Relaxed structures from a DFT study of the recoil ejection of F from the surface of Si(100)-(2×1), with one Cl on each dimer atom, then modified (Cl replaced by F: 6.8 per nm²)

They can include metastable forms, forms that only their symmetry keeps from distorting, and reference structures, such as a clean host or a free molecule. Many lattices were held, and may come from another functional. Learned potentials proposed many of the starting structures, and made any amorphous part.

A slab (8 F, 16 H and 56 Si atoms), relaxed in r2SCAN with the first 32 atoms held:
80
Lattice="10.8715 0 0 0 10.8715 0 0 0 24.4" pbc="T T F"
H 0.805 0.805 2.004
H 6.24 0.804 2
H 1.913 1.913 2.004
H 7.35 1.914 2
H 3.523 3.523 2.004
H 8.958 3.522 2
H 4.63 4.63 2.004
H 10.068 4.632 2
H 0.804 6.24 2
H 6.241 6.241 2.004
H 1.914 7.35 2
H 7.348 7.348 2.004
H 3.522 8.958 2
H 8.959 8.959 2.004
H 4.632 10.068 2
H 10.066 10.066 2.004
Si 0 0 2.927
Si 5.436 0 2.927
Si 2.718 2.718 2.927
Si 8.154 2.718 2.927
Si 0 5.436 2.927
Si 5.436 5.436 2.927
Si 2.718 8.154 2.927
Si 8.154 8.154 2.927
Si 4.077 1.359 4.286
Si 9.513 1.359 4.286
Si 1.359 4.077 4.286
Si 6.795 4.077 4.286
Si 4.077 6.795 4.286
Si 9.513 6.795 4.286
Si 1.359 9.513 4.286
Si 6.795 9.513 4.286
Si 8.134 0.02 5.642
Si 5.455 2.699 5.642
Si 10.852 2.737 5.642
Si 8.173 5.416 5.642
Si 2.699 5.455 5.642
Si 0.019 8.134 5.642
Si 5.416 8.173 5.642
Si 2.737 10.852 5.642
Si 1.359 1.36 6.93
Si 4.077 4.077 6.93
Si 6.795 6.795 6.93
Si 9.513 9.513 6.93
Si 6.795 1.359 7.068
Si 9.513 4.077 7.068
Si 1.359 6.795 7.068
Si 4.077 9.513 7.068
Si 0 0.001 8.256
Si 2.718 2.719 8.256
Si 5.436 5.437 8.256
Si 8.154 8.155 8.256
Si 5.436 0.001 8.459
Si 8.154 2.719 8.459
Si 0 5.436 8.459
Si 2.718 8.154 8.459
Si 9.569 1.304 9.726
Si 4.021 1.416 9.726
Si 1.415 4.022 9.726
Si 6.739 4.134 9.726
Si 4.133 6.74 9.726
Si 9.457 6.852 9.726
Si 6.851 9.458 9.726
Si 1.303 9.57 9.726
Si 2.214 0.504 10.925
Si 0.504 2.215 10.925
Si 4.932 3.222 10.925
Si 3.222 4.933 10.925
Si 7.65 5.94 10.924
Si 5.94 7.651 10.925
Si 10.368 8.658 10.925
Si 8.658 10.369 10.925
F 2.607 0.112 12.436
F 0.112 2.607 12.436
F 5.324 2.829 12.436
F 2.829 5.325 12.436
F 8.043 5.548 12.436
F 5.548 8.043 12.436
F 10.76 8.265 12.436
F 8.265 10.761 12.436
